Relaxed structures from a DFT study of a Si dangling bond (backed by three O) near the interface of SiO2 on Si0.75Ge0.25(001) strained to Si

They can include metastable forms and reference structures, such as a clean host or a free molecule. Learned potentials proposed many of the starting structures, and made any amorphous part.

A reaction's end (FGe20H7O69Si113), relaxed in r2SCAN:
210
Lattice="10.8886 0 0 0 10.8886 0 0.5327 0.1803 30.2467" pbc="T T T"
O 2.852 8.216 0.136
O 8.353 2.737 0.263
Si 4.412 4.165 0.632
Si 1.682 7.135 0.584
Si 3.977 9.33 0.63
Si 1.252 1.237 0.654
Si 7.283 1.587 0.769
Si 7.445 7.38 0.795
Si 9.115 9.113 0.778
Si 9.462 3.805 0.858
Si 2.829 0.05 1.934
Si 2.821 5.446 1.85
Si 5.684 2.786 2.032
Si 8.328 5.533 1.991
Si 0.102 8.22 1.954
Si 5.581 8.208 1.976
Si 8.291 10.868 2.124
Si 0.073 2.6 2.156
Si 4.213 1.416 3.302
Si 1.513 4.075 3.306
Si 4.208 6.784 3.281
Si 1.482 9.567 3.329
Si 7 4.152 3.4
Si 9.716 6.822 3.378
Si 6.853 9.564 3.427
Si 9.633 1.294 3.523
Si 2.887 2.77 4.703
Si 2.871 8.186 4.657
Si 8.309 8.2 4.716
Ge 5.5 0.039 4.787
Si 8.319 2.763 4.781
Ge 0.149 5.414 4.754
Ge 5.541 5.449 4.752
Ge 0.139 10.828 4.838
Ge 1.531 1.405 6.148
Ge 1.54 6.839 6.129
Ge 6.954 6.847 6.146
Si 4.155 9.513 6.143
Ge 6.934 1.417 6.173
Si 4.198 4.081 6.16
Si 9.668 4.069 6.179
Si 9.623 9.487 6.193
Si 8.31 5.437 7.524
Si 2.875 5.452 7.541
Si 5.549 8.202 7.525
Si 11.01 8.157 7.534
Si 2.848 10.882 7.536
Si 8.298 10.893 7.544
Si 0.133 2.732 7.555
Si 5.555 2.762 7.553
Si 4.192 1.386 8.876
Si 9.643 1.376 8.916
Si 1.519 4.074 8.894
Si 6.955 4.09 8.903
Si 4.211 6.837 8.909
Si 9.657 6.796 8.886
Si 1.482 9.519 8.89
Si 6.922 9.54 8.894
Si 8.298 8.166 10.222
Si 2.886 2.744 10.273
Si 8.305 2.75 10.295
Ge 5.577 5.444 10.292
Ge 11.008 5.406 10.274
Si 2.855 8.204 10.277
Ge 5.529 10.912 10.272
Ge 10.997 10.863 10.297
Si 9.599 9.475 11.649
Ge 1.537 1.374 11.682
Ge 6.896 1.418 11.705
Si 4.222 4.073 11.696
Si 9.661 4.066 11.71
Ge 1.518 6.794 11.677
Ge 6.98 6.835 11.701
Si 4.17 9.569 11.687
Si 10.938 8.103 13.011
Si 5.559 8.236 13.004
Si 8.226 10.824 12.989
Si 11.043 2.719 13.054
Si 2.914 5.434 13.074
Si 8.338 5.433 13.101
Si 2.861 10.906 13.138
Si 5.54 2.785 13.163
Si 9.609 1.288 14.254
Si 1.421 9.43 14.318
Si 1.558 4.058 14.417
Si 4.27 6.886 14.379
Si 6.884 9.527 14.434
Si 6.98 4.134 14.508
Si 9.65 6.8 14.506
Si 4.187 1.423 14.563
Si 10.898 10.749 15.589
Si 8.379 2.651 15.706
Si 2.805 8.159 15.707
Ge 11.092 5.41 15.828
Ge 5.771 5.736 15.849
Si 8.275 8.219 15.813
Ge 5.584 10.921 15.904
Si 3.029 2.973 15.954
O 1.076 0.894 16.289
Si 10.079 3.613 16.993
Si 4.208 4.603 17.094
Si 1.814 6.578 17.134
Si 3.96 9.619 17.091
Si 9.422 9.757 17.106
Si 7.302 1.163 17.154
Si 0.814 1.998 17.448
O 2.321 2.618 17.454
Ge 6.939 7.175 17.506
O 3.027 5.607 17.659
O 8.371 10.907 17.657
H 3.033 10.541 17.804
O 5.016 3.985 18.366
H 9.644 3.981 18.353
O 9.995 8.972 18.433
O 6.803 2.014 18.455
O 1.105 7.219 18.452
Si 5.336 8.563 18.604
O 11.216 1.179 18.759
Si 6.318 3.406 19.121
O 7.544 4.476 19.17
O 9.59 6.421 19.2
Si 10.632 7.677 19.184
Si 8.009 6.03 19.393
O 5.947 9.841 19.459
O 4.721 7.537 19.739
Si 10.925 1.218 20.345
O 5.843 3.098 20.619
O 9.333 1.157 20.696
O 11.036 8.138 20.681
O 0.664 2.594 20.879
O 4.654 0.77 21.022
O 7.749 6.337 20.982
Si 5.649 10.391 20.96
O 0.712 10.772 20.988
O 3.254 2.94 21.239
Si 4.54 7.66 21.349
Si 4.715 2.325 21.471
O 1.609 4.958 21.565
Si 10.944 9.438 21.641
O 7.046 10.877 21.582
O 3.011 7.283 21.713
Si 8.6 0.259 21.843
Si 1.777 3.343 21.767
O 4.944 9.175 21.779
O 9.367 9.725 21.907
O 5.481 6.625 22.146
Si 6.983 6.097 22.398
Si 2.303 6.069 22.513
O 6.978 4.537 22.854
O 5.202 2.513 23.007
O 0.802 9.153 23.039
O 8.737 1.023 23.253
O 1.497 2.862 23.283
O 3.445 5.265 23.335
O 1.259 6.64 23.595
O 7.604 6.957 23.621
Si 6.193 3.5 23.832
H 1.956 3.286 24.015
Si 0.613 8.005 24.163
O 9.942 7.74 24.384
Si 8.103 1.234 24.716
O 7.196 2.577 24.698
O 5.319 4.376 24.88
Si 3.915 5.162 24.867
Si 8.535 7.216 24.918
O 7.219 10.81 25.117
O 4.066 6.619 25.534
O 1.281 8.429 25.549
O 2.733 4.27 25.551
O 9.345 1.471 25.727
O 8.726 5.819 25.735
O 7.935 8.364 25.901
O 5.424 8.893 25.959
H 2.55 10.535 25.952
Si 6.89 9.584 26.138
O 0.787 2.696 26.435
Si 4.526 7.716 26.642
Si 2.009 9.369 26.655
Si 2.056 3.6 26.849
Si 10.162 2.246 26.879
O 9.364 3.625 27.22
Si 8.992 5.211 27.214
O 3.211 8.43 27.262
O 3.205 2.634 27.506
O 5.338 4.22 27.64
O 6.968 10.238 27.623
O 0.881 9.813 27.739
O 5.401 6.893 27.751
H 2.987 1.1 27.91
O 1.688 4.768 27.884
O 10.238 6.035 27.878
O 5.456 1.518 28.017
O 10.339 1.181 28.092
O 7.636 5.43 28.066
Si 4.647 2.89 28.252
Si 6.05 5.523 28.329
F 3.032 0.267 28.366
Si 6.228 0.265 28.732
Si 0.608 5.562 28.792
Si 10.944 10.723 28.793
O 9.803 9.761 29.437
O 1.406 6.779 29.492
H 7.704 7.35 29.601
O 5.253 10.187 29.585
O 7.317 0.968 29.686
O 4.383 3.205 29.816
H 2.283 2.362 29.894
O 10.914 4.522 29.869
O 5.779 5.419 29.931
O 0.88 0.299 30.108

A reaction's end (FGe20H7O69Si113), relaxed in r2SCAN:
210
Lattice="10.8886 0 0 0 10.8886 0 0.5327 0.1803 30.2467" pbc="T T T"
O 8.332 2.702 0.246
O 2.816 8.194 0.154
Si 4.408 4.114 0.643
Si 1.66 7.098 0.597
Si 3.939 9.316 0.628
Si 1.288 1.274 0.71
Si 7.253 1.56 0.763
Si 9.447 3.773 0.833
Si 7.455 7.374 0.762
Si 9.142 9.101 0.757
Si 2.816 5.413 1.849
Si 5.583 8.201 1.942
Si 2.832 0.036 1.971
Si 8.327 5.519 1.965
Si 0.1 8.2 1.968
Si 5.688 2.766 2.055
Si 8.292 10.849 2.101
Si 0.051 2.602 2.176
Si 4.22 1.401 3.326
Si 1.504 4.067 3.317
Si 4.207 6.774 3.26
Si 1.474 9.551 3.344
Si 7.005 4.148 3.397
Si 9.704 6.802 3.375
Si 6.852 9.548 3.41
Si 9.617 1.276 3.522
Si 2.88 2.758 4.709
Ge 5.538 5.445 4.742
Si 2.874 8.171 4.654
Si 8.3 8.184 4.709
Si 8.316 2.755 4.782
Ge 0.144 5.408 4.76
Ge 0.129 10.819 4.841
Ge 5.511 10.909 4.791
Ge 1.539 6.832 6.129
Ge 6.948 6.838 6.145
Si 4.157 9.499 6.141
Ge 1.524 1.394 6.15
Ge 6.934 1.409 6.176
Si 4.195 4.077 6.155
Si 9.666 4.058 6.181
Si 9.613 9.475 6.189
Si 5.551 2.757 7.549
Si 2.873 5.446 7.54
Si 8.307 5.429 7.521
Si 5.547 8.193 7.527
Si 11.007 8.152 7.53
Si 2.847 10.873 7.532
Si 8.296 10.885 7.545
Si 11.019 2.724 7.558
Si 4.188 1.381 8.871
Si 9.641 1.369 8.916
Si 1.517 4.069 8.893
Si 6.952 4.083 8.9
Si 4.208 6.83 8.909
Si 9.655 6.791 8.882
Si 1.479 9.514 8.887
Si 6.919 9.535 8.894
Si 8.298 8.163 10.22
Si 2.885 2.739 10.271
Si 8.302 2.746 10.292
Ge 5.576 5.439 10.292
Ge 11.007 5.403 10.271
Si 2.853 8.2 10.274
Ge 5.528 10.911 10.27
Ge 10.998 10.859 10.297
Si 9.597 9.474 11.647
Ge 1.535 1.372 11.681
Ge 6.894 1.416 11.703
Si 4.221 4.068 11.695
Si 9.658 4.064 11.704
Ge 1.516 6.793 11.673
Ge 6.979 6.833 11.698
Si 4.167 9.568 11.682
Si 11.04 2.719 13.049
Si 10.94 8.105 13.008
Si 5.558 8.239 12.997
Si 8.226 10.825 12.989
Si 2.913 5.433 13.068
Si 8.338 5.432 13.097
Si 2.861 10.905 13.135
Si 5.539 2.782 13.163
Si 9.607 1.291 14.255
Si 1.421 9.433 14.316
Si 1.555 4.059 14.407
Si 4.27 6.889 14.371
Si 6.879 9.531 14.431
Si 6.979 4.136 14.504
Si 9.649 6.802 14.499
Si 4.186 1.419 14.563
Si 10.899 10.755 15.588
Si 8.374 2.654 15.707
Si 2.808 8.162 15.701
Ge 11.092 5.413 15.817
Ge 5.773 5.745 15.84
Si 8.273 8.222 15.802
Si 3.026 2.976 15.942
Ge 5.579 10.919 15.913
O 1.076 0.889 16.302
Si 10.079 3.62 16.983
Si 4.211 4.605 17.076
Si 1.818 6.577 17.12
Si 3.958 9.61 17.103
Si 9.419 9.76 17.095
Si 7.299 1.165 17.161
Si 0.814 2.01 17.445
O 2.321 2.629 17.445
Ge 6.942 7.183 17.498
O 3.032 5.609 17.649
O 8.372 10.909 17.655
H 3.026 10.534 17.808
O 5.023 3.978 18.34
H 9.656 3.987 18.346
O 1.111 7.22 18.437
O 9.998 8.972 18.415
O 6.806 2.012 18.468
Si 5.351 8.569 18.616
O 11.207 1.219 18.768
Si 6.323 3.419 19.109
O 7.554 4.483 19.138
O 9.597 6.423 19.188
Si 10.637 7.679 19.166
Si 8.015 6.035 19.376
O 5.954 9.868 19.447
O 4.787 7.542 19.777
Si 10.925 1.262 20.356
O 5.843 3.158 20.614
O 9.336 1.213 20.722
O 11.048 8.15 20.657
O 0.677 2.635 20.884
Si 5.646 10.446 20.935
O 4.658 0.831 20.97
O 7.748 6.337 20.963
O 0.697 10.798 20.976
O 3.257 2.999 21.26
Si 4.586 7.702 21.383
Si 4.719 2.374 21.464
O 1.6 5.007 21.626
Si 10.921 9.456 21.603
O 7.036 10.941 21.566
O 3.062 7.299 21.736
Si 8.595 0.279 21.834
Si 1.777 3.385 21.792
O 4.935 9.243 21.77
O 9.337 9.728 21.832
O 5.551 6.728 22.231
Si 7.041 6.136 22.414
Si 2.346 6.102 22.556
O 6.998 4.579 22.877
O 5.227 2.542 22.994
O 0.75 9.177 23.011
H 3.22 10.889 23.215
O 8.752 0.967 23.28
O 1.482 2.878 23.295
O 3.486 5.265 23.347
H 2.794 0.514 23.539
O 7.773 6.984 23.587
O 1.361 6.721 23.671
Si 6.217 3.516 23.833
H 1.951 3.264 24.043
Si 0.684 8.089 24.194
O 10.06 7.755 24.578
Si 8.094 1.212 24.728
O 7.222 2.575 24.676
O 5.349 4.372 24.9
Si 3.926 5.122 24.886
Si 8.602 7.228 24.956
O 7.184 10.807 25.14
O 2.753 4.203 25.537
O 1.43 8.684 25.482
O 4.038 6.574 25.577
O 9.321 1.433 25.758
O 8.711 5.815 25.759
O 7.949 8.373 25.906
O 5.433 8.83 25.949
Si 6.875 9.566 26.146
F 2.895 10.703 26.189
O 0.757 2.699 26.385
Si 4.549 7.663 26.66
Si 2.143 9.419 26.713
Si 2.034 3.574 26.842
Si 10.159 2.238 26.873
O 9.357 3.611 27.223
Si 8.966 5.189 27.231
O 3.254 8.399 27.312
O 3.11 2.637 27.591
O 6.919 10.196 27.646
O 5.281 4.169 27.66
O 1.624 4.803 27.801
O 5.412 6.847 27.77
O 1.067 9.922 27.795
O 10.177 6.038 27.929
O 5.375 1.466 27.978
O 10.362 1.192 28.103
O 7.604 5.358 28.076
Si 4.564 2.833 28.257
Si 6.021 5.454 28.341
Si 6.15 0.244 28.719
Si 0.579 5.54 28.784
Si 11.016 10.769 28.809
O 9.9 9.762 29.425
O 1.379 6.745 29.508
O 5.098 10.204 29.533
H 7.709 7.328 29.572
O 7.223 0.935 29.705
O 4.419 3.127 29.847
O 10.922 4.46 29.847
O 5.762 5.377 29.947
H 2.343 2.405 29.973
O 0.973 0.337 30.103

A reaction's end (FGe20H7O69Si113), relaxed in r2SCAN:
210
Lattice="10.8886 0 0 0 10.8886 0 0.5327 0.1803 30.2467" pbc="T T T"
O 8.331 2.705 0.248
O 2.818 8.195 0.154
Si 4.402 4.112 0.64
Si 1.659 7.099 0.594
Si 3.939 9.317 0.628
Si 1.281 1.276 0.709
Si 9.141 9.102 0.749
Si 7.253 1.562 0.762
Si 9.445 3.777 0.834
Si 7.453 7.376 0.76
Si 2.815 5.415 1.847
Si 5.583 8.203 1.942
Si 2.829 0.039 1.967
Si 8.324 5.522 1.964
Si 0.097 8.201 1.963
Si 5.684 2.766 2.052
Si 8.293 10.849 2.097
Si 0.052 2.61 2.176
Si 4.217 1.402 3.324
Si 1.504 4.072 3.318
Si 4.206 6.776 3.258
Si 1.472 9.553 3.34
Si 7.002 4.149 3.394
Si 9.702 6.804 3.373
Si 6.853 9.55 3.408
Si 9.617 1.278 3.517
Si 2.879 2.76 4.708
Ge 5.537 5.446 4.741
Si 2.873 8.172 4.651
Si 8.3 8.186 4.707
Si 8.314 2.756 4.777
Ge 0.142 5.411 4.759
Ge 0.128 10.82 4.838
Ge 5.51 10.91 4.788
Ge 1.523 1.395 6.148
Ge 1.538 6.835 6.127
Ge 6.947 6.84 6.142
Si 4.156 9.5 6.138
Ge 6.933 1.41 6.173
Si 4.194 4.079 6.153
Si 9.665 4.059 6.177
Si 9.612 9.477 6.187
Si 5.551 2.758 7.547
Si 2.872 5.447 7.537
Si 8.306 5.43 7.519
Si 5.546 8.194 7.525
Si 11.007 8.154 7.528
Si 2.847 10.874 7.53
Si 8.295 10.886 7.543
Si 11.018 2.726 7.555
Si 4.188 1.381 8.869
Si 9.641 1.37 8.914
Si 1.516 4.07 8.891
Si 6.951 4.084 8.897
Si 4.207 6.831 8.907
Si 9.654 6.792 8.879
Si 1.479 9.515 8.885
Si 6.918 9.536 8.892
Si 8.298 8.163 10.218
Si 2.885 2.74 10.268
Si 8.302 2.746 10.289
Ge 5.575 5.439 10.289
Ge 11.006 5.404 10.269
Si 2.852 8.201 10.272
Ge 5.528 10.911 10.268
Ge 10.997 10.86 10.294
Si 9.598 9.474 11.645
Ge 1.535 1.372 11.678
Ge 6.894 1.417 11.702
Si 4.221 4.069 11.692
Si 9.658 4.064 11.701
Ge 1.516 6.794 11.671
Ge 6.979 6.833 11.695
Si 4.167 9.568 11.68
Si 11.04 2.719 13.046
Si 10.94 8.106 13.007
Si 5.558 8.238 12.995
Si 8.227 10.825 12.988
Si 2.914 5.434 13.066
Si 8.337 5.432 13.094
Si 2.861 10.905 13.133
Si 5.538 2.783 13.161
Si 9.61 1.29 14.253
Si 1.422 9.434 14.316
Si 1.556 4.059 14.403
Si 4.27 6.889 14.37
Si 6.879 9.53 14.428
Si 6.978 4.136 14.502
Si 9.649 6.802 14.496
Si 4.186 1.419 14.56
Si 10.899 10.753 15.59
Si 8.374 2.652 15.702
Si 2.809 8.162 15.701
Ge 11.093 5.413 15.813
Ge 5.772 5.744 15.839
Si 8.271 8.219 15.8
Si 3.027 2.977 15.938
Ge 5.58 10.918 15.909
O 1.073 0.881 16.317
Si 10.077 3.621 16.978
Si 4.211 4.604 17.075
Si 1.818 6.575 17.118
Si 3.959 9.612 17.102
Si 9.417 9.755 17.091
Si 7.3 1.163 17.155
Si 0.813 2.015 17.446
O 2.32 2.633 17.44
Ge 6.939 7.183 17.498
O 3.031 5.606 17.647
O 8.373 10.907 17.651
H 3.028 10.538 17.805
O 5.02 3.976 18.34
H 9.654 3.989 18.34
O 1.108 7.214 18.436
O 9.998 8.968 18.412
O 6.807 2.011 18.46
Si 5.349 8.569 18.617
O 11.213 1.246 18.784
Si 6.323 3.414 19.105
O 7.552 4.481 19.136
O 9.593 6.419 19.185
Si 10.634 7.674 19.164
Si 8.011 6.033 19.376
O 5.953 9.862 19.455
O 4.777 7.537 19.769
Si 10.915 1.25 20.366
O 5.848 3.144 20.609
O 9.324 1.204 20.722
O 11.042 8.139 20.657
O 0.667 2.609 20.945
Si 5.634 10.436 20.945
O 4.648 0.822 20.964
O 7.746 6.331 20.964
O 0.684 10.784 20.974
O 3.261 3.001 21.225
Si 4.577 7.694 21.376
Si 4.72 2.361 21.456
Si 10.912 9.442 21.607
O 7.023 10.938 21.578
O 1.576 4.991 21.671
O 3.051 7.28 21.721
Si 8.585 0.267 21.835
Si 1.796 3.379 21.785
O 4.929 9.228 21.771
O 9.325 9.716 21.824
O 5.539 6.712 22.219
Si 7.032 6.13 22.412
Si 2.343 6.105 22.57
O 6.991 4.573 22.877
O 5.212 2.546 22.986
O 0.736 9.168 23.014
O 8.759 0.955 23.28
O 1.602 2.843 23.32
O 3.487 5.262 23.348
H 2.276 1.344 23.579
O 7.753 6.98 23.589
F 2.796 0.557 23.655
O 1.368 6.725 23.688
Si 6.209 3.507 23.828
H 1.949 3.372 24.054
Si 0.678 8.093 24.209
O 10.05 7.738 24.563
Si 8.095 1.204 24.725
O 7.217 2.563 24.664
O 5.341 4.356 24.903
Si 3.928 5.124 24.889
Si 8.593 7.222 24.953
O 7.189 10.801 25.141
O 2.734 4.214 25.528
O 1.402 8.68 25.505
O 4.05 6.571 25.576
O 9.321 1.437 25.754
O 8.703 5.808 25.755
O 7.946 8.366 25.908
O 5.431 8.834 25.955
Si 6.876 9.561 26.149
H 2.878 10.639 26.185
O 0.755 2.696 26.377
Si 4.543 7.667 26.666
Si 2.169 9.465 26.692
Si 2.03 3.574 26.84
Si 10.156 2.237 26.874
O 9.357 3.611 27.222
Si 8.965 5.189 27.229
O 3.247 8.393 27.309
O 3.117 2.632 27.567
O 6.924 10.196 27.646
O 5.284 4.169 27.657
O 1.625 4.793 27.809
O 5.413 6.847 27.771
O 1.086 9.949 27.802
O 10.18 6.037 27.92
O 5.371 1.462 27.975
O 10.358 1.197 28.106
O 7.605 5.357 28.079
Si 4.565 2.833 28.252
Si 6.022 5.455 28.341
Si 6.153 0.244 28.718
Si 0.577 5.542 28.783
Si 11.017 10.77 28.809
O 9.899 9.758 29.416
O 1.379 6.744 29.507
O 5.102 10.205 29.534
H 7.704 7.328 29.57
O 7.223 0.942 29.701
O 4.408 3.129 29.839
O 10.915 4.465 29.845
O 5.761 5.373 29.946
H 2.334 2.395 29.958
O 0.946 0.342 30.122

A reaction's end (FGe20H7O69Si113), relaxed in r2SCAN:
210
Lattice="10.8886 0 0 0 10.8886 0 0.5327 0.1803 30.2467" pbc="T T T"
O 2.85 8.208 0.148
O 8.357 2.726 0.258
Si 4.41 4.135 0.629
Si 1.682 7.119 0.589
Si 1.269 1.257 0.679
Si 3.985 9.31 0.654
Si 7.28 1.58 0.763
Si 9.468 3.796 0.849
Si 7.455 7.375 0.782
Si 9.132 9.105 0.766
Si 2.825 5.428 1.848
Si 2.836 0.043 1.949
Si 5.692 2.777 2.038
Si 8.335 5.527 1.981
Si 0.108 8.21 1.958
Si 5.596 8.192 1.983
Si 8.297 10.858 2.11
Si 0.069 2.602 2.17
Si 4.222 1.41 3.311
Si 1.515 4.072 3.313
Si 4.21 6.77 3.28
Si 1.484 9.559 3.335
Si 7.007 4.149 3.398
Si 9.717 6.814 3.378
Si 6.863 9.559 3.426
Si 9.629 1.284 3.522
Si 2.89 2.764 4.707
Si 2.876 8.177 4.658
Si 8.313 8.193 4.717
Ge 5.508 0.032 4.79
Si 8.321 2.758 4.781
Ge 0.152 5.411 4.758
Ge 5.545 5.441 4.753
Ge 0.14 10.823 4.84
Ge 1.532 1.4 6.149
Ge 1.543 6.836 6.131
Ge 6.956 6.843 6.146
Si 4.16 9.506 6.142
Ge 6.937 1.413 6.176
Si 4.201 4.077 6.162
Si 9.671 4.063 6.179
Si 9.625 9.482 6.195
Si 2.878 5.449 7.542
Si 8.312 5.433 7.524
Si 5.552 8.197 7.527
Si 11.013 8.154 7.536
Si 2.852 10.877 7.535
Si 8.301 10.889 7.546
Si 0.136 2.728 7.556
Si 5.557 2.758 7.556
Si 4.193 1.382 8.876
Si 9.646 1.373 8.917
Si 1.521 4.072 8.895
Si 6.957 4.087 8.903
Si 4.213 6.834 8.91
Si 9.659 6.793 8.886
Si 1.485 9.517 8.891
Si 6.924 9.537 8.895
Si 8.301 8.164 10.222
Si 2.888 2.741 10.273
Si 8.307 2.748 10.295
Ge 5.579 5.442 10.293
Ge 11.01 5.404 10.275
Si 2.857 8.202 10.278
Ge 5.531 10.91 10.273
Ge 11 10.862 10.298
Si 9.6 9.475 11.648
Ge 1.538 1.374 11.683
Ge 6.896 1.417 11.705
Si 4.223 4.071 11.697
Si 9.662 4.065 11.709
Ge 1.519 6.793 11.676
Ge 6.982 6.834 11.701
Si 4.171 9.568 11.687
Si 10.94 8.104 13.01
Si 5.56 8.236 13.003
Si 8.227 10.824 12.989
Si 11.044 2.719 13.054
Si 2.915 5.433 13.073
Si 8.339 5.433 13.101
Si 2.862 10.906 13.138
Si 5.541 2.784 13.164
Si 9.608 1.289 14.254
Si 1.422 9.431 14.317
Si 1.559 4.059 14.415
Si 4.271 6.887 14.378
Si 6.884 9.528 14.433
Si 6.98 4.136 14.508
Si 9.651 6.801 14.504
Si 4.187 1.423 14.563
Si 10.899 10.752 15.588
Si 8.378 2.652 15.706
Si 2.806 8.16 15.705
Ge 11.093 5.413 15.825
Ge 5.771 5.739 15.849
Si 8.275 8.22 15.81
Ge 5.583 10.921 15.906
Si 3.028 2.974 15.953
O 1.076 0.896 16.289
Si 10.079 3.618 16.989
Si 4.208 4.604 17.091
Si 1.815 6.579 17.131
Si 3.958 9.619 17.092
Si 9.421 9.759 17.102
Si 7.301 1.164 17.156
Si 0.811 2.003 17.445
O 2.319 2.621 17.453
Ge 6.94 7.18 17.505
O 3.028 5.609 17.657
O 8.371 10.908 17.655
H 3.03 10.544 17.8
H 9.646 3.985 18.349
O 5.016 3.984 18.361
O 1.104 7.22 18.449
O 9.994 8.972 18.427
O 6.803 2.014 18.457
Si 5.339 8.569 18.606
O 11.2 1.189 18.753
Si 6.318 3.409 19.12
O 7.545 4.478 19.163
O 9.59 6.423 19.201
Si 10.631 7.679 19.18
Si 8.009 6.032 19.391
O 5.941 9.855 19.456
O 4.739 7.54 19.745
Si 10.917 1.236 20.341
O 5.841 3.111 20.619
O 9.327 1.179 20.705
O 11.036 8.148 20.675
O 0.662 2.615 20.862
O 4.646 0.788 21.016
O 7.745 6.337 20.979
Si 5.641 10.409 20.955
O 0.704 10.788 20.978
O 3.249 2.964 21.234
Si 4.548 7.673 21.354
Si 4.707 2.342 21.469
O 1.595 4.976 21.574
Si 10.936 9.453 21.627
O 7.039 10.895 21.577
O 3.018 7.289 21.708
Si 8.592 0.271 21.843
Si 1.769 3.358 21.764
O 4.937 9.194 21.775
O 9.359 9.734 21.89
O 5.492 6.653 22.166
Si 6.99 6.106 22.402
Si 2.311 6.079 22.514
O 6.974 4.547 22.859
O 5.191 2.53 23.006
O 0.794 9.169 23.025
O 8.729 1.014 23.264
O 1.479 2.861 23.27
O 3.453 5.265 23.324
O 1.29 6.668 23.612
O 7.638 6.962 23.615
Si 6.184 3.509 23.835
H 1.947 3.251 24.016
Si 0.625 8.031 24.155
O 9.966 7.746 24.413
Si 8.086 1.232 24.723
O 7.184 2.577 24.694
O 5.317 4.389 24.885
Si 3.899 5.15 24.863
Si 8.551 7.219 24.924
O 7.2 10.808 25.126
O 2.72 4.249 25.526
O 4.027 6.61 25.537
O 1.298 8.503 25.53
O 9.319 1.468 25.742
O 8.732 5.823 25.742
O 7.946 8.37 25.901
O 5.433 8.858 25.959
F 2.681 10.627 25.975
Si 6.886 9.575 26.141
O 0.759 2.712 26.41
Si 4.527 7.689 26.64
Si 2.034 9.363 26.665
Si 2.043 3.594 26.839
Si 10.151 2.255 26.875
O 9.35 3.629 27.231
Si 8.978 5.213 27.224
O 3.224 8.435 27.27
O 3.16 2.661 27.535
O 6.958 10.215 27.633
O 5.339 4.166 27.652
O 1.651 4.801 27.83
O 5.373 6.852 27.752
O 0.971 9.885 27.755
O 10.204 6.048 27.913
O 5.401 1.467 28.013
O 10.334 1.192 28.094
O 7.616 5.425 28.062
Si 4.595 2.847 28.249
H 3.027 0.514 28.297
Si 6.03 5.481 28.327
Si 6.211 0.251 28.731
Si 0.598 5.561 28.786
H 3.173 10.843 28.756
Si 10.967 10.756 28.796
O 9.851 9.758 29.426
O 1.403 6.773 29.495
H 7.697 7.341 29.592
O 5.236 10.169 29.59
O 7.296 0.967 29.681
O 4.396 3.163 29.829
H 2.316 2.379 29.928
O 10.933 4.503 29.865
O 5.767 5.397 29.933
O 0.919 0.324 30.099
